Relaxed crystal structures

Cs2KGdH6 (Fm-3m), relaxed in HSE06:
{"group": "Fm-3m", "cell": {"a": 9.736}, "sites": [["Gd", "4a", 0, 0, 0], ["K", "4b", 0.5, 0.5, 0.5], ["Cs", "8c", 0.25, 0.25, 0.25], ["H", "24e", 0.2274, 0, 0]]}

KGdN2H2 (R-3m), relaxed in HSE06:
{"group": "R-3m", "cell": {"a": 3.787, "c": 19.277}, "sites": [["K", "3a", 0, 0, 0], ["Gd", "3b", 0, 0, 0.5], ["N", "6c", 0, 0, 0.2291], ["H", "6c", 0, 0, 0.2819]]}

K8Gd8O13N3H3 (R-3m), relaxed in r2SCAN:
{"group": "R-3m", "cell": {"a": 14.237, "c": 18.829}, "sites": [["Gd", "3a", 0, 0, 0], ["Gd", "18f", 0.2531, 0, 0], ["Gd", "9e", 0.5, 0, 0], ["Gd", "18h", 0.2504, 0.7496, -0.0009], ["K", "3b", 0, 0, 0.5], ["K", "18g", 0.2474, 0, 0.5], ["K", "9d", 0.5, 0, 0.5], ["K", "18h", 0.2386, 0.7614, 0.4941], ["N", "18h", 0.9148, 0.0852, 0.0667], ["H", "18h", 0.9344, 0.0656, 0.1142], ["O", "18h", 0.1681, 0.8319, 0.0608], ["O", "36i", 0.4189, 0.0831, 0.0617], ["O", "18h", 0.4164, 0.5836, 0.0624], ["O", "6c", 0, 0, 0.2695]]}

K3Gd3O5NH (C2/m), relaxed in r2SCAN:
{"group": "C2/m", "cell": {"a": 18.458, "b": 10.663, "c": 13.177, "beta": 108.25}, "sites": [["Gd", "2a", 0, 0, 0], ["Gd", "4g", 0, 0.3363, 0], ["Gd", "8j", 0.168, 0.1682, 0], ["Gd", "4i", 0.3329, 0, -0.0015], ["Gd", "2c", 0, 0, 0.5], ["Gd", "4h", 0, 0.3352, 0.5], ["Gd", "4i", 0.3341, 0, 0.5011], ["Gd", "8j", 0.3341, 0.3333, 0.5032], ["N", "4i", 0.9094, 0, 0.1021], ["N", "8j", 0.0794, 0.1702, 0.1022], ["H", "4i", 0.9564, 0, 0.1682], ["H", "8j", 0.0821, 0.133, 0.1744], ["O", "4i", 0.2438, 0, 0.0922], ["O", "8j", 0.9089, 0.3348, 0.0923], ["O", "4i", 0.577, 0, 0.0939], ["O", "8j", 0.2431, 0.3338, 0.094], ["K", "4i", 0.1842, 0, 0.2581], ["K", "8j", 0.9928, 0.1894, 0.2591], ["K", "4i", 0.83, 0, 0.2524], ["K", "8j", 0.1697, 0.3404, 0.251], ["K", "4i", 0.5003, 0, 0.2467], ["K", "8j", 0.8321, 0.3315, 0.2483], ["O", "4i", 0.0888, 0, 0.4037], ["O", "8j", 0.0896, 0.336, 0.4064], ["O", "4i", 0.4237, 0, 0.4052], ["O", "8j", 0.4232, 0.3323, 0.4096], ["O", "4i", 0.7584, 0, 0.411], ["O", "8j", 0.7587, 0.3319, 0.4078]]}

K3Gd3O5NH (C2/m), relaxed in HSE06:
{"group": "C2/m", "cell": {"a": 18.487, "b": 10.678, "c": 13.207, "beta": 108.19}, "sites": [["Gd", "2a", 0, 0, 0], ["Gd", "4g", 0, 0.3364, 0], ["Gd", "8j", 0.1681, 0.1682, -0.0001], ["Gd", "4i", 0.333, 0, -0.0013], ["Gd", "2c", 0, 0, 0.5], ["Gd", "4h", 0, 0.3351, 0.5], ["Gd", "4i", 0.3342, 0, 0.5014], ["Gd", "8j", 0.3339, 0.3333, 0.5024], ["N", "4i", 0.9091, 0, 0.1013], ["N", "8j", 0.0792, 0.1703, 0.1013], ["H", "4i", 0.9537, 0, 0.1698], ["H", "8j", 0.0829, 0.1348, 0.1741], ["O", "4i", 0.2437, 0, 0.0919], ["O", "8j", 0.9088, 0.3349, 0.092], ["O", "4i", 0.5767, 0, 0.0931], ["O", "8j", 0.2429, 0.3338, 0.0933], ["K", "4i", 0.1836, 0, 0.2585], ["K", "8j", 0.9935, 0.1888, 0.2591], ["K", "4i", 0.8299, 0, 0.2516], ["K", "8j", 0.1694, 0.3399, 0.2505], ["K", "4i", 0.5002, 0, 0.2467], ["K", "8j", 0.8322, 0.3318, 0.2483], ["O", "4i", 0.0894, 0, 0.4054], ["O", "8j", 0.0898, 0.3355, 0.407], ["O", "4i", 0.4239, 0, 0.4062], ["O", "8j", 0.4236, 0.3323, 0.4097], ["O", "4i", 0.7582, 0, 0.4107], ["O", "8j", 0.7586, 0.3324, 0.4085]]}

K3Gd3O5NH (Cm), relaxed in r2SCAN:
{"group": "Cm", "cell": {"a": 6.162, "b": 10.677, "c": 6.564, "beta": 108.31}, "sites": [["Gd", "2a", 0.003, 0, 0], ["Gd", "4b", 1.0004, 0.3314, 0.0084], ["N", "2a", 0.7371, 0, 0.2107], ["H", "2a", 0.7915, 0, 0.3736], ["O", "4b", 0.7301, 0.333, 0.191], ["K", "2a", 0.4733, 0, 0.5108], ["K", "4b", 0.5195, 0.3187, 0.5096], ["O", "2a", 0.2767, 0, 0.82], ["O", "4b", 0.2699, 0.3358, 0.8191]]}

K3Gd3O5NH (Cmc21), relaxed in r2SCAN:
{"group": "Cmc2_1", "cell": {"a": 10.658, "b": 6.155, "c": 12.474}, "sites": [["Gd", "4a", 0, 0.9942, 0], ["Gd", "8b", 0.3322, 0.0013, -0.0002], ["N", "4a", 0, 0.3323, 0.1032], ["H", "4a", 0, 0.3338, 0.1847], ["O", "8b", 0.3334, 0.3322, 0.0921], ["K", "4a", 0, 0.6969, 0.2531], ["K", "8b", 0.3175, 0.6503, 0.2517], ["O", "4a", 0, 0.3392, 0.4045], ["O", "8b", 0.3357, 0.332, 0.4074]]}
